Relaxed surfaces of TlInSe2 (I4/mcm)

Miller indices refer to the conventional cell with roughly a = 8.2 Å, c = 6.9 Å. A slab's termination, or an adsorbate's site, needn't be the most stable one. Unless it was free, the lattice is the bulk crystal's, which may come from another functional.

A (110) slab (4 In, 8 Se and 4 Tl atoms), relaxed in r2SCAN:
16
Lattice="6.9213 0 0 -3.3415 6.0613 0 0 0 26.3191" pbc="T T F"
Tl 0.895 1.515 7.89
Se 4.356 1.515 8.361
In 5.153 3.06 10.306
Se 0.853 3.477 10.312
Se -2.404 5.615 10.312
In 0.217 6.032 10.306
Se 4.356 1.515 12.278
Tl 0.895 1.515 13.048
Tl 2.685 4.546 13.271
Se -0.776 4.546 14.041
In 3.363 0.03 16.013
Se 5.984 0.446 16.007
Se 2.727 2.584 16.007
In -1.573 3.001 16.013
Se -0.776 4.546 17.958
Tl 2.685 4.546 18.429

A (110) slab with O added as an adsorbate (4 In, 1 O, 8 Se and 4 Tl atoms), relaxed in r2SCAN with the first 10 atoms held:
17
Lattice="6.9213 0 0 -3.3415 6.0613 0 0 0 26.3191" pbc="T T F"
Tl 0.895 1.515 6.64
Se 4.356 1.515 7.111
In 5.153 3.06 9.056
Se 0.853 3.477 9.062
Se -2.404 5.615 9.062
In 0.217 6.032 9.056
Se 4.356 1.515 11.028
Tl 0.895 1.515 11.798
Tl 2.685 4.546 12.021
Se -0.776 4.546 12.791
In 3.4 0.112 14.691
Se 5.985 0.599 14.693
Se 2.279 2.476 14.688
In -1.25 3.139 14.954
O 3.639 3.367 15.496
Se -0.442 4.733 16.81
Tl 3.196 5.013 17.303

A (110) slab with O added as an adsorbate (4 In, 1 O, 8 Se and 4 Tl atoms), relaxed in r2SCAN with the first 10 atoms held:
17
Lattice="6.9213 0 0 -3.3415 6.0613 0 0 0 26.3191" pbc="T T F"
Tl 0.895 1.515 6.64
Se 4.356 1.515 7.111
In 5.153 3.06 9.056
Se 0.853 3.477 9.062
Se -2.404 5.615 9.062
In 0.217 6.032 9.056
Se 4.356 1.515 11.028
Tl 0.895 1.515 11.798
Tl 2.685 4.546 12.021
Se -0.776 4.546 12.791
In 3.447 0.052 14.704
Se 2.674 2.574 14.677
In -1.62 2.974 14.726
Se 6.018 0.465 14.878
Se -1.011 4.709 16.722
Tl 2.502 3.474 17.705
O 0.277 4.04 17.671

A (110) slab with S added as an adsorbate (4 In, 1 S, 8 Se and 4 Tl atoms), relaxed in r2SCAN with the first 10 atoms held:
17
Lattice="6.9213 0 0 -3.3415 6.0613 0 0 0 26.3191" pbc="T T F"
Tl 0.895 1.515 6.64
Se 4.356 1.515 7.111
In 5.153 3.06 9.056
Se 0.853 3.477 9.062
Se -2.404 5.615 9.062
In 0.217 6.032 9.056
Se 4.356 1.515 11.028
Tl 0.895 1.515 11.798
Tl 2.685 4.546 12.021
Se -0.776 4.546 12.791
In 3.358 0.166 14.615
Se 5.99 0.346 14.612
Se 2.754 2.71 14.63
In -1.54 2.889 14.659
S -0.628 3.401 16.913
Se -0.838 5.626 17.005
Tl 2.351 4.521 17.218

A (110) slab with S added as an adsorbate (4 In, 1 S, 8 Se and 4 Tl atoms), relaxed in r2SCAN with the first 10 atoms held:
17
Lattice="6.9213 0 0 -3.3415 6.0613 0 0 0 26.3191" pbc="T T F"
Tl 0.895 1.515 6.64
Se 4.356 1.515 7.111
In 5.153 3.06 9.056
Se 0.853 3.477 9.062
Se -2.404 5.615 9.062
In 0.217 6.032 9.056
Se 4.356 1.515 11.028
Tl 0.895 1.515 11.798
Tl 2.685 4.546 12.021
Se -0.776 4.546 12.791
Se 6.058 0.428 14.708
Se 2.759 2.525 14.831
In -1.495 2.98 14.807
In 0.13 5.991 14.802
Se -0.8 4.555 16.718
S 2.669 2.628 17.029
Tl 3.26 5.414 17.671

A (110) slab with S added as an adsorbate (4 In, 1 S, 8 Se and 4 Tl atoms), relaxed in r2SCAN with the first 10 atoms held:
17
Lattice="6.9213 0 0 -3.3415 6.0613 0 0 0 26.3191" pbc="T T F"
Tl 0.895 1.515 6.64
Se 4.356 1.515 7.111
In 5.153 3.06 9.056
Se 0.853 3.477 9.062
Se -2.404 5.615 9.062
In 0.217 6.032 9.056
Se 4.356 1.515 11.028
Tl 0.895 1.515 11.798
Tl 2.685 4.546 12.021
Se -0.776 4.546 12.791
In 3.473 0.034 14.704
Se 2.661 2.549 14.679
In 5.286 2.952 14.687
Se 6.032 0.471 14.849
Se -1.133 4.737 16.661
Tl 2.687 2.77 17.792
S 0.245 3.997 18.183

A (110) slab (4 In, 8 Se and 4 Tl atoms), relaxed in HSE06+D4 with the first 10 atoms held:
16
Lattice="6.9213 0 0 -3.3415 6.0613 0 0 0 26.3191" pbc="T T F"
Tl 0.895 1.515 6.64
Se 4.356 1.515 7.111
In 5.153 3.06 9.056
Se 0.853 3.477 9.062
Se -2.404 5.615 9.062
In 0.217 6.032 9.056
Se 4.356 1.515 11.028
Tl 0.895 1.515 11.798
Tl 2.685 4.546 12.021
Se -0.776 4.546 12.791
In 3.362 0.039 14.723
Se 5.976 0.457 14.731
Se 2.735 2.574 14.731
In -1.572 2.992 14.723
Se -0.776 4.546 16.651
Tl 2.685 4.546 17.273

A (110) slab with O added as an adsorbate (4 In, 1 O, 8 Se and 4 Tl atoms), relaxed in HSE06+D4 with the first 10 atoms held:
17
Lattice="6.9213 0 0 -3.3415 6.0613 0 0 0 26.3191" pbc="T T F"
Tl 0.895 1.515 6.64
Se 4.356 1.515 7.111
In 5.153 3.06 9.056
Se 0.853 3.477 9.062
Se -2.404 5.615 9.062
In 0.217 6.032 9.056
Se 4.356 1.515 11.028
Tl 0.895 1.515 11.798
Tl 2.685 4.546 12.021
Se -0.776 4.546 12.791
In 3.414 0.101 14.666
Se 5.981 0.609 14.673
Se 2.271 2.436 14.769
In -1.275 3.133 14.925
O 3.631 3.371 15.484
Se -0.375 4.688 16.758
Tl 3.191 5.084 17.37

A (110) slab with S added as an adsorbate (4 In, 1 S, 8 Se and 4 Tl atoms), relaxed in HSE06+D4 with the first 10 atoms held:
17
Lattice="6.9213 0 0 -3.3415 6.0613 0 0 0 26.3191" pbc="T T F"
Tl 0.895 1.515 6.64
Se 4.356 1.515 7.111
In 5.153 3.06 9.056
Se 0.853 3.477 9.062
Se -2.404 5.615 9.062
In 0.217 6.032 9.056
Se 4.356 1.515 11.028
Tl 0.895 1.515 11.798
Tl 2.685 4.546 12.021
Se -0.776 4.546 12.791
In 3.37 0.15 14.617
Se 5.984 0.377 14.665
Se 2.75 2.679 14.671
In -1.557 2.907 14.656
S -0.661 3.415 16.894
Se -0.889 5.631 16.964
Tl 2.592 4.547 17.28
